Relaxed structures from a DFT study of the Frank partial of interstitial type in Si (Fd-3m)

They can include metastable forms and reference structures, such as a clean host or a free molecule. Learned potentials proposed many of the starting structures, and made any amorphous part.

A clean dipole's atoms and cell (Si312), relaxed in r2SCAN:
312
Lattice="20.0517 -20.3164 -0.1888 20.2157 20.3164 -0.4496 0 0 7.6996" pbc="T T T"
Si 28.305 10.24 -0.511
Si 28.218 -7.14 -0.364
Si 30.482 -6.558 -0.381
Si 28.461 2.819 -0.375
Si 23.878 3.525 -0.358
Si 23.892 5.905 -0.391
Si 26.126 6.779 -0.43
Si 26.145 9.172 -0.447
Si 21.61 9.763 -0.401
Si 21.616 12.104 -0.41
Si 23.829 12.911 -0.438
Si 23.793 15.233 -0.432
Si 23.643 -12.953 -0.271
Si 25.922 -12.396 -0.311
Si 25.937 -10.052 -0.325
Si 21.461 -9.015 -0.279
Si 21.485 -6.664 -0.29
Si 23.764 -5.976 -0.313
Si 30.501 -4.161 -0.329
Si 23.808 -3.599 -0.306
Si 26.094 -2.89 -0.308
Si 21.549 0.371 -0.306
Si 21.599 2.744 -0.347
Si 12.602 9.521 -0.26
Si 21.325 -18.35 -0.201
Si 21.397 -16.006 -0.23
Si 23.613 -15.267 -0.249
Si 26.085 -0.467 -0.209
Si 10.27 -6.55 -0.091
Si 10.291 -4.159 -0.072
Si 28.345 0.301 -0.073
Si 8.01 3.877 -0.096
Si 8.135 -7.712 -0.044
Si 5.745 -4.225 -0.006
Si 3.411 1.148 0.035
Si 3.448 -1.165 0.064
Si 7.719 1.59 0.133
Si 5.603 -1.933 0.167
Si 9.391 -0.076 0.371
Si 31.957 1.344 0.968
Si 34.245 1.14 1.089
Si 36.414 -1.952 1.24
Si 34.304 -1.121 1.151
Si 11.443 0.712 1.274
Si 31.757 3.642 1.322
Si 33.875 4.774 1.296
Si 33.896 -4.737 1.372
Si 29.405 7.203 1.384
Si 29.452 9.582 1.403
Si 27.179 13.214 1.442
Si 29.304 -10.443 1.521
Si 31.565 -7.495 1.52
Si 15.867 -0.348 1.511
Si 27.293 3.601 1.544
Si 27.283 6.039 1.492
Si 22.741 6.662 1.536
Si 22.759 9.024 1.52
Si 24.987 9.88 1.484
Si 18.27 12.148 1.546
Si 24.996 12.237 1.481
Si 20.505 12.876 1.518
Si 20.503 15.207 1.507
Si 22.698 15.999 1.497
Si 16.14 16.064 1.527
Si 20.511 19.151 1.484
Si 27.007 -13.255 1.609
Si 22.574 -9.814 1.642
Si 24.849 -9.186 1.607
Si 24.871 -6.823 1.606
Si 27.151 -6.204 1.574
Si 20.344 -5.888 1.638
Si 27.188 -3.796 1.604
Si 20.376 -3.524 1.624
Si 29.466 -3.152 1.636
Si 22.664 -2.793 1.621
Si 15.791 -2.744 1.63
Si 22.689 -0.416 1.634
Si 18.133 0.415 1.566
Si 25.032 2.743 1.57
Si 18.158 2.792 1.579
Si 11.356 3.151 1.565
Si 20.446 3.523 1.576
Si 13.634 3.795 1.597
Si 20.479 5.887 1.563
Si 13.671 6.203 1.627
Si 15.951 6.821 1.594
Si 15.973 9.185 1.594
Si 18.249 9.812 1.56
Si 13.816 13.254 1.593
Si 20.313 -19.153 1.719
Si 18.165 -18.345 1.674
Si 18.126 -16.001 1.706
Si 20.32 -15.209 1.696
Si 20.318 -12.878 1.685
Si 15.827 -12.24 1.721
Si 22.553 -12.149 1.656
Si 15.836 -9.882 1.718
Si 18.064 -9.026 1.681
Si 18.082 -6.664 1.665
Si 13.54 -6.041 1.709
Si 13.53 -3.603 1.657
Si 24.955 0.347 1.688
Si 9.258 7.494 1.681
Si 11.519 10.442 1.68
Si 13.644 -13.216 1.761
Si 11.371 -9.584 1.8
Si 11.419 -7.205 1.818
Si 6.927 4.736 1.83
Si 6.949 -4.777 1.907
Si 9.066 -3.643 1.88
Si 29.38 -0.713 1.925
Si 4.631 4.251 1.864
Si 2.443 -1.974 1.979
Si 4.41 1.95 1.963
Si 6.579 -1.142 2.114
Si 6.52 1.12 2.051
Si 8.867 -1.346 2.235
Si 31.432 0.074 2.831
Si 35.221 1.931 3.036
Si 33.104 -1.592 3.07
Si 37.376 1.163 3.139
Si 37.413 -1.15 3.168
Si 35.078 4.223 3.209
Si 32.813 -3.878 3.298
Si 12.477 -0.302 3.272
Si 30.533 4.157 3.274
Si 30.554 6.548 3.293
Si 28.305 10.24 3.339
Si 14.738 0.466 3.408
Si 26.126 6.779 3.42
Si 26.145 9.172 3.403
Si 21.61 9.763 3.449
Si 21.616 12.104 3.44
Si 23.829 12.911 3.412
Si 23.793 15.233 3.418
Si 19.427 16.004 3.432
Si 19.499 18.347 3.404
Si 25.922 -12.396 3.539
Si 25.937 -10.052 3.525
Si 28.221 -9.522 3.461
Si 28.218 -7.14 3.486
Si 30.482 -6.558 3.469
Si 23.764 -5.976 3.537
Si 30.501 -4.161 3.521
Si 23.808 -3.599 3.544
Si 26.094 -2.89 3.542
Si 19.223 -2.745 3.547
Si 19.273 -0.373 3.506
Si 21.549 0.371 3.543
Si 21.599 2.744 3.503
Si 28.461 2.819 3.475
Si 14.729 2.888 3.508
Si 23.878 3.525 3.491
Si 17.015 3.598 3.506
Si 10.321 4.16 3.53
Si 23.892 5.905 3.459
Si 17.058 5.974 3.513
Si 19.337 6.663 3.49
Si 19.362 9.014 3.481
Si 14.886 10.051 3.526
Si 14.901 12.395 3.512
Si 17.18 12.952 3.473
Si 17.21 15.265 3.452
Si 21.325 -18.35 3.649
Si 21.397 -16.006 3.62
Si 23.613 -15.267 3.601
Si 17.031 -15.235 3.635
Si 23.643 -12.953 3.578
Si 16.995 -12.914 3.64
Si 19.207 -12.106 3.612
Si 19.213 -9.765 3.602
Si 14.679 -9.174 3.649
Si 21.461 -9.015 3.57
Si 14.696 -6.781 3.631
Si 21.486 -6.664 3.56
Si 16.931 -5.907 3.591
Si 16.945 -3.526 3.558
Si 12.362 -2.821 3.576
Si 26.084 -0.467 3.641
Si 10.341 6.557 3.583
Si 12.605 7.139 3.565
Si 12.602 9.521 3.59
Si 12.473 -12.606 3.696
Si 12.518 -10.242 3.713
Si 8.135 -7.712 3.805
Si 10.27 -6.55 3.759
Si 5.745 -4.225 3.844
Si 10.291 -4.159 3.778
Si 28.345 0.301 3.777
Si 8.01 3.877 3.754
Si 3.448 -1.165 3.914
Si 3.411 1.148 3.885
Si 5.603 -1.933 4.017
Si 7.72 1.59 3.983
Si 9.392 -0.076 4.221
Si 31.957 1.344 4.818
Si 34.244 1.14 4.939
Si 34.304 -1.121 5.001
Si 36.414 -1.952 5.09
Si 11.443 0.712 5.124
Si 33.875 4.774 5.146
Si 33.896 -4.737 5.222
Si 31.757 3.641 5.172
Si 29.405 7.203 5.234
Si 27.284 6.039 5.342
Si 29.452 9.582 5.252
Si 24.987 9.88 5.334
Si 24.996 12.237 5.331
Si 27.179 13.214 5.292
Si 22.698 15.999 5.347
Si 20.511 19.151 5.334
Si 29.304 -10.443 5.371
Si 31.565 -7.495 5.37
Si 27.151 -6.204 5.423
Si 15.867 -0.348 5.361
Si 18.133 0.415 5.416
Si 25.032 2.743 5.42
Si 18.158 2.792 5.429
Si 11.356 3.151 5.415
Si 20.446 3.523 5.426
Si 27.293 3.601 5.394
Si 13.634 3.795 5.447
Si 20.479 5.887 5.413
Si 22.741 6.662 5.386
Si 15.951 6.821 5.444
Si 22.759 9.024 5.37
Si 15.973 9.185 5.444
Si 18.249 9.812 5.41
Si 18.27 12.148 5.396
Si 20.505 12.876 5.367
Si 13.816 13.254 5.443
Si 20.503 15.207 5.357
Si 16.14 16.064 5.377
Si 18.166 -18.345 5.524
Si 20.32 -15.209 5.546
Si 27.007 -13.255 5.459
Si 20.318 -12.878 5.534
Si 22.553 -12.149 5.506
Si 22.574 -9.814 5.492
Si 24.849 -9.186 5.457
Si 18.064 -9.026 5.531
Si 24.871 -6.823 5.456
Si 18.082 -6.664 5.514
Si 20.344 -5.888 5.488
Si 27.188 -3.796 5.453
Si 13.53 -3.603 5.506
Si 20.376 -3.525 5.473
Si 29.466 -3.152 5.485
Si 22.664 -2.793 5.47
Si 15.791 -2.744 5.48
Si 22.689 -0.416 5.483
Si 24.955 0.347 5.538
Si 13.671 6.203 5.477
Si 9.258 7.494 5.531
Si 11.518 10.442 5.53
Si 20.313 -19.153 5.569
Si 18.126 -16.001 5.556
Si 13.644 -13.216 5.61
Si 15.827 -12.24 5.571
Si 15.836 -9.882 5.568
Si 11.371 -9.584 5.65
Si 13.54 -6.04 5.559
Si 11.419 -7.205 5.668
Si 9.067 -3.643 5.73
Si 4.631 4.251 5.714
Si 6.927 4.736 5.68
Si 6.949 -4.776 5.757
Si 2.443 -1.974 5.829
Si 29.38 -0.713 5.775
Si 4.41 1.95 5.813
Si 6.519 1.12 5.901
Si 6.579 -1.142 5.963
Si 8.867 -1.346 6.085
Si 31.432 0.074 6.681
Si 33.104 -1.592 6.919
Si 35.221 1.931 6.885
Si 37.413 -1.15 7.018
Si 37.376 1.163 6.989
Si 32.813 -3.878 7.148
Si 12.478 -0.302 7.122
Si 30.533 4.157 7.124
Si 35.078 4.223 7.059
Si 30.554 6.548 7.142
Si 28.221 -9.522 7.311
Si 14.738 0.466 7.258
Si 19.337 6.663 7.34
Si 19.362 9.014 7.331
Si 17.18 12.952 7.323
Si 17.21 15.265 7.302
Si 19.427 16.004 7.282
Si 19.499 18.347 7.254
Si 16.931 -5.907 7.441
Si 16.945 -3.526 7.408
Si 12.362 -2.821 7.426
Si 19.223 -2.745 7.397
Si 19.274 -0.373 7.356
Si 14.729 2.888 7.358
Si 17.015 3.598 7.356
Si 10.321 4.16 7.38
Si 17.058 5.974 7.363
Si 10.341 6.557 7.432
Si 12.605 7.139 7.415
Si 14.886 10.051 7.376
Si 14.901 12.395 7.362
Si 17.031 -15.235 7.485
Si 16.995 -12.914 7.49
Si 12.473 -12.606 7.546
Si 19.207 -12.106 7.462
Si 19.213 -9.765 7.452
Si 14.679 -9.174 7.499
Si 14.696 -6.781 7.481
Si 12.518 -10.242 7.563

A clean dipole's atoms and cell (Si312), relaxed in r2SCAN:
312
Lattice="20.0536 -20.3163 -0.0002 20.2107 20.3163 -0.0007 0 0 7.6996" pbc="T T T"
Si 25.643 -12.395 0.012
Si 18.932 -9.764 0.01
Si 21.181 -9.014 0.031
Si 14.416 -6.78 0.034
Si 25.843 6.781 0.034
Si 19.079 9.015 0.031
Si 21.328 9.765 0.009
Si 14.617 12.397 0.012
Si 25.657 -10.052 0.051
Si 27.941 -9.521 0.095
Si 27.938 -7.139 0.111
Si 21.205 -6.663 0.071
Si 30.201 -6.557 0.123
Si 23.484 -5.974 0.092
Si 16.651 -5.905 0.059
Si 23.527 -3.598 0.132
Si 16.664 -3.525 0.11
Si 12.082 -2.819 0.112
Si 18.942 -2.744 0.121
Si 21.317 2.745 0.12
Si 28.178 2.82 0.111
Si 23.595 3.526 0.11
Si 16.733 3.599 0.132
Si 23.609 5.906 0.058
Si 16.776 5.976 0.092
Si 10.059 6.558 0.124
Si 19.055 6.664 0.071
Si 12.323 7.14 0.111
Si 12.319 9.523 0.095
Si 14.603 10.053 0.05
Si 30.22 -4.16 0.168
Si 25.813 -2.889 0.159
Si 18.992 -0.371 0.184
Si 21.268 0.372 0.184
Si 14.447 2.89 0.16
Si 10.04 4.161 0.169
Si 25.803 -0.467 0.271
Si 14.457 0.468 0.272
Si 12.197 -0.3 0.417
Si 28.062 0.302 0.417
Si 8.585 -1.345 1.464
Si 31.675 1.346 1.463
Si 6.298 -1.142 1.589
Si 34.021 -1.119 1.646
Si 6.239 1.12 1.647
Si 33.962 1.143 1.588
Si 20.034 -19.152 1.741
Si 2.162 -1.973 1.724
Si 36.131 -1.95 1.729
Si 4.129 1.951 1.73
Si 38.098 1.974 1.723
Si 20.225 19.153 1.74
Si 17.847 -16 1.827
Si 20.041 -15.208 1.846
Si 6.67 -4.774 1.831
Si 8.787 -3.641 1.831
Si 31.472 3.642 1.83
Si 33.59 4.775 1.831
Si 20.219 15.209 1.845
Si 22.413 16.001 1.826
Si 26.727 -13.255 1.937
Si 13.364 -13.215 1.858
Si 20.039 -12.877 1.889
Si 15.547 -12.238 1.879
Si 22.273 -12.148 1.911
Si 15.556 -9.881 1.917
Si 11.092 -9.582 1.883
Si 17.784 -9.024 1.939
Si 11.139 -7.203 1.879
Si 33.615 -4.734 1.888
Si 35.91 -4.25 1.86
Si 4.35 4.251 1.861
Si 6.645 4.735 1.889
Si 29.121 7.204 1.878
Si 22.476 9.025 1.938
Si 29.168 9.583 1.882
Si 24.704 9.882 1.916
Si 17.987 12.149 1.91
Si 24.713 12.239 1.878
Si 20.221 12.878 1.888
Si 26.896 13.216 1.857
Si 13.533 13.256 1.936
Si 29.024 -10.442 2.023
Si 22.294 -9.813 1.953
Si 24.569 -9.185 1.978
Si 31.284 -7.493 2.033
Si 24.591 -6.822 2.014
Si 17.801 -6.662 1.98
Si 26.871 -6.203 2.039
Si 13.26 -6.039 1.962
Si 20.063 -5.887 2
Si 13.25 -3.602 2.027
Si 20.095 -3.523 2.041
Si 15.51 -2.742 2.042
Si 24.75 2.743 2.041
Si 20.164 3.524 2.041
Si 27.01 3.602 2.026
Si 20.196 5.888 1.999
Si 27 6.04 1.962
Si 13.389 6.204 2.039
Si 22.459 6.663 1.979
Si 15.669 6.823 2.013
Si 8.976 7.494 2.033
Si 15.691 9.187 1.977
Si 17.966 9.814 1.953
Si 11.236 10.443 2.023
Si 26.907 -3.795 2.075
Si 29.186 -3.151 2.128
Si 22.383 -2.792 2.06
Si 22.408 -0.415 2.117
Si 17.852 0.416 2.116
Si 17.877 2.793 2.06
Si 11.074 3.152 2.128
Si 13.352 3.797 2.075
Si 15.586 -0.346 2.169
Si 24.674 0.347 2.169
Si 29.099 -0.713 2.416
Si 11.161 0.714 2.417
Si 9.111 -0.075 3.326
Si 31.149 0.076 3.326
Si 5.321 -1.933 3.536
Si 34.939 1.934 3.535
Si 32.821 -1.59 3.566
Si 3.167 -1.164 3.638
Si 37.094 1.165 3.637
Si 7.439 1.591 3.567
Si 21.046 -18.347 3.67
Si 5.466 -4.222 3.747
Si 37.13 -1.148 3.653
Si 3.13 1.149 3.654
Si 34.794 4.223 3.746
Si 19.214 18.349 3.67
Si 21.117 -16.005 3.766
Si 23.334 -15.267 3.788
Si 16.751 -15.234 3.758
Si 23.363 -12.953 3.833
Si 16.715 -12.912 3.8
Si 18.927 -12.104 3.818
Si 12.238 -10.24 3.809
Si 14.399 -9.172 3.845
Si 7.856 -7.711 3.788
Si 9.99 -6.548 3.794
Si 10.011 -4.157 3.779
Si 32.532 -3.875 3.81
Si 7.728 3.877 3.811
Si 30.249 4.158 3.778
Si 30.27 6.549 3.793
Si 32.404 7.712 3.787
Si 25.861 9.173 3.844
Si 28.022 10.241 3.808
Si 21.333 12.105 3.817
Si 23.545 12.913 3.799
Si 16.897 12.954 3.833
Si 23.509 15.235 3.757
Si 16.926 15.268 3.788
Si 19.143 16.006 3.765
Si 25.642 -12.395 3.862
Si 25.657 -10.052 3.9
Si 18.932 -9.764 3.86
Si 27.941 -9.521 3.944
Si 21.181 -9.014 3.881
Si 14.416 -6.78 3.884
Si 21.205 -6.663 3.921
Si 23.484 -5.974 3.942
Si 16.651 -5.905 3.909
Si 23.609 5.906 3.908
Si 16.776 5.976 3.942
Si 19.055 6.664 3.92
Si 25.843 6.78 3.883
Si 19.079 9.015 3.88
Si 12.319 9.523 3.944
Si 21.328 9.765 3.859
Si 14.603 10.053 3.9
Si 14.618 12.397 3.862
Si 27.937 -7.139 3.961
Si 30.201 -6.557 3.973
Si 30.22 -4.16 4.018
Si 23.527 -3.598 3.982
Si 16.664 -3.525 3.96
Si 25.813 -2.889 4.009
Si 12.082 -2.819 3.962
Si 18.943 -2.744 3.97
Si 18.992 -0.371 4.034
Si 21.268 0.372 4.034
Si 21.317 2.745 3.97
Si 28.178 2.82 3.961
Si 14.447 2.89 4.009
Si 23.595 3.526 3.959
Si 16.733 3.599 3.982
Si 10.04 4.161 4.018
Si 10.059 6.558 3.973
Si 12.323 7.14 3.961
Si 25.803 -0.467 4.121
Si 14.457 0.468 4.122
Si 12.197 -0.301 4.267
Si 28.063 0.302 4.266
Si 8.586 -1.345 5.314
Si 31.675 1.346 5.313
Si 6.298 -1.142 5.438
Si 33.962 1.143 5.438
Si 34.022 -1.119 5.496
Si 6.239 1.12 5.497
Si 20.035 -19.152 5.591
Si 2.162 -1.973 5.574
Si 36.131 -1.95 5.579
Si 4.129 1.951 5.58
Si 38.099 1.974 5.573
Si 20.225 19.153 5.59
Si 17.847 -16 5.677
Si 20.041 -15.208 5.695
Si 13.364 -13.215 5.708
Si 20.039 -12.877 5.739
Si 15.547 -12.238 5.729
Si 11.092 -9.582 5.733
Si 11.139 -7.203 5.729
Si 6.67 -4.774 5.681
Si 33.615 -4.734 5.738
Si 35.91 -4.25 5.71
Si 8.788 -3.641 5.681
Si 31.472 3.642 5.68
Si 4.35 4.251 5.711
Si 6.645 4.735 5.739
Si 33.59 4.775 5.681
Si 29.121 7.204 5.728
Si 29.168 9.583 5.732
Si 24.713 12.239 5.728
Si 20.221 12.878 5.738
Si 26.896 13.216 5.707
Si 20.219 15.209 5.694
Si 22.413 16.001 5.676
Si 26.727 -13.255 5.786
Si 22.273 -12.148 5.761
Si 15.556 -9.881 5.767
Si 22.294 -9.813 5.803
Si 24.569 -9.185 5.827
Si 17.784 -9.024 5.788
Si 17.801 -6.662 5.83
Si 13.26 -6.039 5.812
Si 20.063 -5.887 5.849
Si 20.196 5.888 5.849
Si 27 6.04 5.812
Si 22.459 6.663 5.829
Si 22.476 9.025 5.787
Si 15.691 9.187 5.827
Si 17.966 9.814 5.802
Si 24.704 9.882 5.766
Si 17.987 12.149 5.76
Si 13.533 13.256 5.786
Si 29.024 -10.442 5.873
Si 31.284 -7.493 5.882
Si 24.591 -6.822 5.863
Si 26.871 -6.203 5.889
Si 26.907 -3.795 5.924
Si 13.25 -3.602 5.877
Si 20.095 -3.523 5.891
Si 22.383 -2.792 5.91
Si 15.51 -2.742 5.892
Si 24.75 2.743 5.891
Si 17.877 2.793 5.91
Si 20.164 3.524 5.891
Si 27.01 3.603 5.876
Si 13.353 3.797 5.925
Si 13.389 6.204 5.889
Si 15.669 6.823 5.863
Si 8.976 7.494 5.883
Si 11.236 10.443 5.873
Si 29.186 -3.151 5.977
Si 22.408 -0.415 5.966
Si 15.586 -0.346 6.019
Si 24.674 0.347 6.018
Si 17.852 0.416 5.966
Si 11.075 3.152 5.978
Si 29.099 -0.712 6.266
Si 11.161 0.714 6.266
Si 9.111 -0.075 7.177
Si 31.149 0.076 7.175
Si 5.321 -1.933 7.385
Si 32.822 -1.59 7.416
Si 7.439 1.591 7.416
Si 34.939 1.934 7.385
Si 21.047 -18.347 7.52
Si 3.167 -1.164 7.488
Si 37.13 -1.148 7.503
Si 3.13 1.149 7.504
Si 37.093 1.165 7.487
Si 19.213 18.349 7.52
Si 21.117 -16.005 7.616
Si 23.334 -15.267 7.638
Si 16.751 -15.234 7.608
Si 16.715 -12.912 7.65
Si 7.856 -7.711 7.637
Si 9.99 -6.548 7.644
Si 5.466 -4.222 7.597
Si 10.011 -4.157 7.629
Si 30.249 4.158 7.628
Si 34.794 4.223 7.596
Si 30.27 6.549 7.643
Si 32.404 7.712 7.637
Si 23.545 12.913 7.649
Si 23.509 15.235 7.607
Si 16.926 15.268 7.638
Si 19.143 16.006 7.615
Si 23.363 -12.953 7.683
Si 18.927 -12.104 7.668
Si 12.238 -10.24 7.658
Si 14.399 -9.172 7.695
Si 32.532 -3.875 7.66
Si 7.728 3.876 7.661
Si 25.861 9.173 7.694
Si 28.022 10.241 7.658
Si 21.333 12.105 7.667
Si 16.897 12.954 7.682

The stacking fault alone (Si14), relaxed in r2SCAN:
{"group": "P-3m1", "cell": {"a": 3.85, "c": 22.042}, "sites": [["Si", "2c", 0, 0, 0.0534], ["Si", "2c", 0, 0, 0.2327], ["Si", "2c", 0, 0, 0.3396], ["Si", "2d", "1/3", "2/3", 0.0892], ["Si", "2d", "1/3", "2/3", 0.1969], ["Si", "2d", "1/3", "2/3", 0.5178], ["Si", "2d", "1/3", "2/3", 0.6248]]}
